Relaxed point defects in Ag3PS4 (Pmn21)

Each is one defect in a periodic cell, named by the atoms that it adds and removes. Nearby atoms may have rearranged, and its site needn't be the most stable one. Unless it was free, the lattice is the bulk crystal's, which may come from another functional.

One S vacancy (Ag18P6S23), loosely relaxed in r2SCAN:
47
Lattice="0 6.9021 -6.5184 7.6401 0 -6.5184 -7.6401 -6.9021 -6.5184" pbc="T T T"
Ag 1.669 2.133 -16.597
P -0.02 -1.396 -16.499
S -0.006 0.465 -15.63
Ag -2.413 -2.101 -13.61
Ag 0.004 1.474 -13.252
Ag 5.48 4.778 -13.341
P 3.769 1.333 -13.234
P -3.774 1.36 -13.221
Ag -0.047 -5.884 -12.96
S -2.128 -4.45 -12.561
S -2.172 2.469 -12.528
S 2.173 2.473 -12.548
S -3.677 -0.479 -12.287
S 3.667 -0.496 -12.279
P -0.03 -1.264 -10.151
Ag 5.946 1.95 -10.159
Ag -1.558 -4.719 -10.086
Ag -1.649 2.043 -10.088
Ag 1.642 2.027 -10.133
Ag -3.834 -1.155 -9.587
Ag 3.742 -1.067 -9.563
Ag 3.717 5.859 -9.631
S -6.01 -2.48 -9.374
S 5.912 4.48 -9.447
S -1.65 -2.326 -9.255
S 1.614 -2.341 -9.299
S -1.724 4.526 -9.29
S 1.641 4.483 -9.195
S -0.003 0.522 -9.051
S -3.858 1.29 -8.753
S -3.738 -5.545 -8.744
S 3.836 1.365 -8.726
Ag -5.22 -2.175 -7.032
Ag 2.207 -1.912 -6.901
Ag -2.126 -1.891 -6.809
P 3.851 1.378 -6.682
Ag 2.204 4.884 -6.734
Ag 0.01 0.844 -6.516
S -5.491 -4.572 -6.059
S -2.146 2.274 -6.081
S 2.141 2.35 -6.052
S 3.912 -0.459 -5.77
S 0.011 5.549 -5.511
S 0.039 -1.443 -5.42
Ag 1.761 1.886 -3.628
P -0.016 -1.395 -3.371
S -0.009 0.486 -2.544
